Relaxed structures: Cmcm ZrSi2(010) on Pm-3m CsPbBr3(100)

5 cells of ZrSi2(010) on 2 of CsPbBr3(100), with [201] along [011]; the film is strained by +1.5% and +1.0% in the plane and −0.7% along its normal. The learned potential PET-MAD placed the film on the substrate, for up to three pairs of terminations. DFT then relaxed up to 6 Å on each side of the interface, with the rest of the substrate held and the rest of the film rigid, and the same atoms of each slab alone.

The interface (24 Br, 8 Cs, 8 Pb, 40 Si and 20 Zr atoms), relaxed in r2SCAN+rVV10:
100
Lattice="5.8804 5.8804 0 -5.8804 5.8804 0 0 0 50.4" pbc="T T F"
Br 2.912 2.928 7.453
Br 2.912 8.808 7.453
Cs -0.006 5.877 8.104
Cs 5.874 5.877 8.104
Pb 2.93 2.939 10.349
Pb 2.93 8.819 10.349
Br -0.009 2.929 10.547
Br -2.959 5.877 10.543
Br 2.921 5.877 10.543
Br -0.009 8.809 10.547
Cs 0 0 13.422
Br -2.94 2.94 13.422
Br 2.94 2.94 13.422
Cs 0 5.88 13.422
Pb -2.94 2.94 16.362
Br 0 2.94 16.362
Pb 2.94 2.94 16.362
Br -2.94 5.88 16.362
Br 2.94 5.88 16.362
Br 0 8.821 16.362
Cs 0 0 19.303
Br -2.94 2.94 19.303
Br 2.94 2.94 19.303
Cs 0 5.88 19.303
Pb -2.94 2.94 22.243
Br 0 2.94 22.243
Pb 2.94 2.94 22.243
Br -2.94 5.88 22.243
Br 2.94 5.88 22.243
Br 0 8.821 22.243
Cs -0.042 6.016 24.604
Cs 0.058 11.555 24.818
Br 2.826 8.676 25.195
Br -2.727 8.982 25.169
Br -2.94 6.003 27.741
Br 0.933 5.71 27.949
Pb 1.89 2.9 28.19
Pb -1.832 3.25 28.217
Br 4.61 6 28.236
Br 0.235 8.991 28.273
Zr -1.6 9.792 30.346
Zr -2.875 6.176 30.437
Zr -0.522 1.462 30.533
Zr 0.641 5.035 30.531
Zr 1.751 8.556 30.497
Si 1.85 2.678 31.071
Si -1.704 3.834 31.077
Si -0.58 7.34 31.149
Si 2.973 6.204 31.162
Si 0.706 10.95 31.224
Si 0.066 3.258 32.661
Si -3.423 4.422 32.678
Si 4.749 5.591 32.671
Si 1.228 6.795 32.687
Si -2.318 7.976 32.654
Zr 2.412 4.429 33.499
Zr -1.116 5.62 33.497
Zr -4.645 6.781 33.495
Zr 3.602 7.962 33.498
Zr 0.058 9.145 33.486
Si -0.525 1.494 35.615
Si 1.827 2.67 35.618
Si -1.701 3.846 35.618
Si 0.651 5.022 35.615
Si -2.877 6.198 35.615
Si 3.003 6.198 35.618
Si -0.525 7.375 35.618
Si 1.827 8.55 35.615
Si -1.701 9.726 35.615
Si 0.651 10.903 35.618
Zr 0.061 3.257 37.744
Zr -3.467 4.433 37.744
Zr 4.765 5.609 37.744
Zr 1.237 6.785 37.744
Zr -2.291 7.962 37.744
Si 2.414 4.433 38.528
Si -1.115 5.609 38.528
Si -4.643 6.785 38.528
Si 3.59 7.961 38.528
Si 0.061 9.137 38.528
Si -0.527 1.492 40.078
Si 0.649 5.02 40.078
Si -2.88 6.196 40.078
Si 1.825 8.548 40.078
Si -1.704 9.724 40.078
Zr 1.824 2.667 40.803
Zr -1.704 3.843 40.803
Zr 3.001 6.195 40.803
Zr -0.528 7.371 40.803
Zr 0.648 10.9 40.803
Si 0.058 3.259 42.956
Si -3.471 4.435 42.956
Si 2.422 4.43 42.96
Si -1.106 5.606 42.96
Si 4.762 5.611 42.956
Si -4.634 6.782 42.96
Si 1.234 6.787 42.956
Si -2.295 7.963 42.956
Si 3.598 7.959 42.96
Si 0.07 9.135 42.96

The strained slab of Cmcm ZrSi2(010) alone (40 Si and 20 Zr atoms), relaxed in r2SCAN+rVV10:
60
Lattice="5.8804 5.8804 0 -5.8804 5.8804 0 0 0 25.6" pbc="T T F"
Zr -0.516 1.512 6.608
Zr 0.659 5.04 6.608
Zr -2.868 6.215 6.607
Zr 1.835 8.57 6.607
Zr -1.693 9.745 6.607
Si -0.517 7.393 6.935
Si 1.836 2.687 6.955
Si -1.692 3.864 6.958
Si 3.011 6.217 6.963
Si 0.659 10.921 6.963
Si 0.072 3.276 8.645
Si -3.456 4.452 8.646
Si 4.776 5.629 8.647
Si 1.244 6.806 8.642
Si -2.277 7.98 8.641
Zr 2.424 4.453 9.519
Zr -1.104 5.628 9.519
Zr -4.631 6.805 9.519
Zr 3.6 7.981 9.519
Zr 0.072 9.158 9.52
Si -0.514 1.513 11.625
Si 1.838 2.69 11.628
Si -1.69 3.866 11.628
Si 0.662 5.042 11.625
Si -2.867 6.218 11.625
Si 3.014 6.218 11.628
Si -0.514 7.394 11.628
Si 1.838 8.57 11.625
Si -1.69 9.746 11.625
Si 0.662 10.923 11.628
Zr 0.072 3.277 13.754
Zr -3.457 4.453 13.754
Zr 4.776 5.629 13.754
Zr 1.248 6.805 13.754
Zr -2.281 7.981 13.754
Si 2.424 4.453 14.538
Si -1.104 5.629 14.538
Si -4.632 6.805 14.538
Si 3.6 7.981 14.538
Si 0.072 9.157 14.538
Si -0.517 1.512 16.088
Si 0.659 5.04 16.088
Si -2.869 6.216 16.088
Si 1.835 8.568 16.088
Si -1.693 9.744 16.088
Zr 1.835 2.687 16.813
Zr -1.693 3.863 16.813
Zr 3.011 6.215 16.813
Zr -0.517 7.391 16.813
Zr 0.659 10.919 16.813
Si 0.068 3.279 18.966
Si -3.46 4.455 18.966
Si 2.433 4.45 18.97
Si -1.095 5.626 18.97
Si 4.773 5.631 18.966
Si -4.624 6.802 18.97
Si 1.244 6.807 18.966
Si -2.284 7.983 18.966
Si 3.609 7.978 18.97
Si 0.081 9.154 18.97

The interface (24 Br, 8 Cs, 8 Pb, 40 Si and 20 Zr atoms), relaxed in r2SCAN+rVV10:
100
Lattice="5.8804 5.8804 0 -5.8804 5.8804 0 0 0 50.4" pbc="T T F"
Br 2.912 2.928 7.258
Br 2.912 8.808 7.258
Cs -0.006 5.877 7.909
Cs 5.874 5.877 7.909
Pb 2.93 2.939 10.153
Pb 2.93 8.819 10.153
Br -2.959 5.877 10.348
Br 2.921 5.877 10.348
Br -0.009 2.929 10.352
Br -0.009 8.809 10.352
Cs 0 0 13.227
Br -2.94 2.94 13.227
Br 2.94 2.94 13.227
Cs 0 5.88 13.227
Pb -2.94 2.94 16.167
Br 0 2.94 16.167
Pb 2.94 2.94 16.167
Br -2.94 5.88 16.167
Br 2.94 5.88 16.167
Br 0 8.821 16.167
Cs 0 0 19.108
Br -2.94 2.94 19.108
Br 2.94 2.94 19.108
Cs 0 5.88 19.108
Pb -2.94 2.94 22.048
Br 0 2.94 22.048
Pb 2.94 2.94 22.048
Br -2.94 5.88 22.048
Br 2.94 5.88 22.048
Br 0 8.821 22.048
Cs 5.721 5.765 24.672
Cs 0.136 5.926 24.726
Br 2.944 3.022 24.989
Br 2.934 8.77 24.979
Pb -2.717 2.762 27.907
Br -0.332 4.502 28.016
Br -4.335 5.34 27.979
Br 3.872 5.86 28.049
Pb -3.383 7.984 28.136
Br 0.308 7.983 28.072
Si 0.541 2.056 30.307
Si -1.833 6.757 30.294
Si 1.73 5.504 30.691
Si -0.661 10.21 30.731
Si -3.004 3.19 30.793
Zr -0.649 4.387 30.924
Zr -4.187 5.548 30.941
Zr 4.08 6.693 30.952
Zr 0.522 7.87 30.969
Zr 2.871 3.162 31.098
Si -0.059 0.253 33.091
Si -1.232 2.621 33.099
Si 1.093 3.792 33.112
Si -2.427 4.963 33.093
Si 3.482 4.967 33.131
Si -0.06 6.126 33.108
Si -3.602 7.294 33.094
Si 2.307 7.295 33.116
Si -1.224 8.47 33.129
Si 1.099 9.649 33.118
Zr 0.526 2.014 35.254
Zr -3.003 3.191 35.254
Zr 1.702 5.543 35.254
Zr -1.827 6.719 35.254
Zr -0.65 10.247 35.254
Si 2.878 3.19 36.038
Si -0.65 4.367 36.038
Si -4.178 5.543 36.038
Si 4.054 6.719 36.038
Si 0.526 7.895 36.038
Si -0.061 0.251 37.571
Si 1.115 3.779 37.571
Si -2.413 4.955 37.571
Si 2.291 7.308 37.571
Si -1.237 8.484 37.571
Zr -1.237 2.604 38.354
Zr 3.467 4.956 38.354
Zr -0.061 6.132 38.354
Zr -3.59 7.308 38.354
Zr 1.115 9.66 38.354
Si 0.529 2.017 40.498
Si -2.999 3.193 40.498
Si 2.878 3.193 40.5
Si -0.65 4.369 40.5
Si -4.179 5.545 40.5
Si 1.705 5.545 40.498
Si -1.823 6.721 40.498
Si 4.054 6.721 40.5
Si 0.526 7.897 40.5
Si -0.647 10.249 40.498
Zr -0.064 0.249 42.607
Zr 1.112 3.777 42.607
Zr -2.417 4.954 42.607
Zr 2.288 7.306 42.607
Zr -1.24 8.482 42.607
Si -1.241 2.6 43.138
Si 3.464 4.953 43.138
Si -0.065 6.129 43.138
Si -3.593 7.305 43.138
Si 1.111 9.657 43.138

The strained slab of Cmcm ZrSi2(010) alone (40 Si and 20 Zr atoms), relaxed in r2SCAN+rVV10:
60
Lattice="5.8804 5.8804 0 -5.8804 5.8804 0 0 0 25.92" pbc="T T F"
Si 0.525 2.03 6.713
Si -3.005 3.204 6.713
Si 1.701 5.556 6.711
Si -1.828 6.733 6.708
Si -0.65 10.261 6.71
Zr 2.88 3.204 7.205
Zr -0.653 4.383 7.206
Zr -4.178 5.559 7.206
Zr 4.053 6.733 7.207
Zr 0.523 7.908 7.206
Si -0.064 0.265 9.31
Si -1.239 2.618 9.312
Si 1.113 3.794 9.309
Si -2.415 4.97 9.311
Si 3.466 4.97 9.312
Si -0.062 6.146 9.312
Si -3.591 7.322 9.311
Si 2.29 7.322 9.31
Si -1.239 8.498 9.311
Si 1.114 9.674 9.312
Zr 0.525 2.029 11.442
Zr -3.004 3.205 11.442
Zr 1.701 5.557 11.442
Zr -1.827 6.734 11.442
Zr -0.651 10.262 11.442
Si 2.877 3.205 12.226
Si -0.651 4.381 12.226
Si -4.179 5.557 12.226
Si 4.053 6.734 12.226
Si 0.525 7.91 12.226
Si -0.062 0.266 13.759
Si 1.114 3.794 13.759
Si -2.414 4.97 13.759
Si 2.291 7.322 13.759
Si -1.238 8.498 13.759
Zr -1.238 2.618 14.542
Zr 3.466 4.971 14.542
Zr -0.062 6.147 14.542
Zr -3.59 7.323 14.542
Zr 1.114 9.675 14.542
Si 0.528 2.032 16.686
Si -3 3.208 16.686
Si 2.877 3.208 16.688
Si -0.651 4.384 16.688
Si -4.179 5.56 16.688
Si 1.704 5.56 16.686
Si -1.824 6.736 16.686
Si 4.053 6.736 16.688
Si 0.525 7.912 16.688
Si -0.648 10.264 16.686
Zr -0.065 0.264 18.795
Zr 1.111 3.792 18.795
Zr -2.417 4.968 18.795
Zr 2.287 7.321 18.795
Zr -1.241 8.497 18.795
Si -1.242 2.615 19.326
Si 3.463 4.968 19.326
Si -0.066 6.144 19.326
Si -3.594 7.32 19.326
Si 1.111 9.672 19.326

The interface (24 Br, 8 Cs, 8 Pb, 40 Si and 20 Zr atoms), relaxed in r2SCAN+rVV10:
100
Lattice="5.8804 5.8804 0 -5.8804 5.8804 0 0 0 50.4" pbc="T T F"
Pb 2.93 2.936 7.339
Pb 2.93 8.816 7.339
Br -0.008 2.933 7.706
Br -2.949 5.874 7.706
Br 2.932 5.874 7.706
Br -0.008 8.814 7.706
Br 2.932 2.935 10.168
Cs -0.001 5.877 10.187
Br 2.932 8.816 10.168
Cs -0.001 11.757 10.187
Pb -2.94 2.94 13.165
Br 0 2.94 13.165
Pb 2.94 2.94 13.165
Br -2.94 5.88 13.165
Br 2.94 5.88 13.165
Br 0 8.821 13.165
Cs 0 0 16.105
Br -2.94 2.94 16.105
Br 2.94 2.94 16.105
Cs 0 5.88 16.105
Pb -2.94 2.94 19.045
Br 0 2.94 19.045
Pb 2.94 2.94 19.045
Br -2.94 5.88 19.045
Br 2.94 5.88 19.045
Br 0 8.821 19.045
Cs 0 0 21.985
Br -2.94 2.94 21.985
Br 2.94 2.94 21.985
Cs 0 5.88 21.985
Br 3.056 5.886 24.424
Br 0.053 2.879 24.685
Br 0.033 8.918 24.668
Pb -2.887 2.929 24.917
Br -2.908 5.907 24.939
Pb 2.979 2.989 24.98
Cs 0.297 5.939 26.76
Cs -0.046 11.694 27.162
Br 3.173 8.262 27.851
Br 2.966 3.652 28.134
Si 0.048 6.621 30.057
Zr 2.374 7.812 30.536
Zr 1.263 4.266 30.614
Zr -1.168 8.961 30.578
Zr -2.248 5.434 30.678
Zr 0.066 0.762 30.79
Si 1.202 10.137 31.035
Si -1.089 3.119 31.257
Si 3.575 5.493 31.254
Si -3.458 7.748 31.292
Si 1.676 6.072 32.599
Si -1.555 7.174 32.628
Si -2.917 3.675 32.728
Si 0.655 2.507 32.829
Si -0.504 10.734 32.754
Zr 3.012 3.686 33.587
Zr -0.544 4.82 33.627
Zr -4.022 6.032 33.6
Zr 4.135 7.208 33.589
Zr 0.662 8.416 33.626
Si 0.063 0.741 35.715
Si -1.113 3.094 35.718
Si 1.239 4.269 35.715
Si -2.289 5.445 35.715
Si 3.591 5.446 35.718
Si 0.063 6.622 35.718
Si -3.465 7.798 35.718
Si 2.415 7.798 35.715
Si -1.113 8.974 35.715
Si 1.239 10.15 35.718
Zr 0.649 2.505 37.844
Zr -2.879 3.681 37.844
Zr 1.825 6.033 37.844
Zr -1.703 7.209 37.844
Zr -0.527 10.737 37.844
Si 3.002 3.681 38.628
Si -0.527 4.857 38.628
Si -4.055 6.033 38.628
Si 4.178 7.209 38.628
Si 0.65 8.385 38.628
Si 0.061 0.739 40.178
Si 1.237 4.268 40.178
Si -2.291 5.444 40.178
Si 2.413 7.796 40.178
Si -1.115 8.972 40.178
Zr -1.116 3.091 40.903
Zr 3.589 5.443 40.903
Zr 0.061 6.619 40.903
Zr -3.468 7.795 40.903
Zr 1.237 10.147 40.903
Si 0.646 2.506 43.056
Si -2.882 3.682 43.056
Si 3.01 3.678 43.06
Si -0.518 4.854 43.06
Si -4.046 6.03 43.06
Si 1.822 6.035 43.056
Si -1.706 7.211 43.056
Si 4.187 7.206 43.06
Si 0.658 8.382 43.06
Si -0.53 10.739 43.056
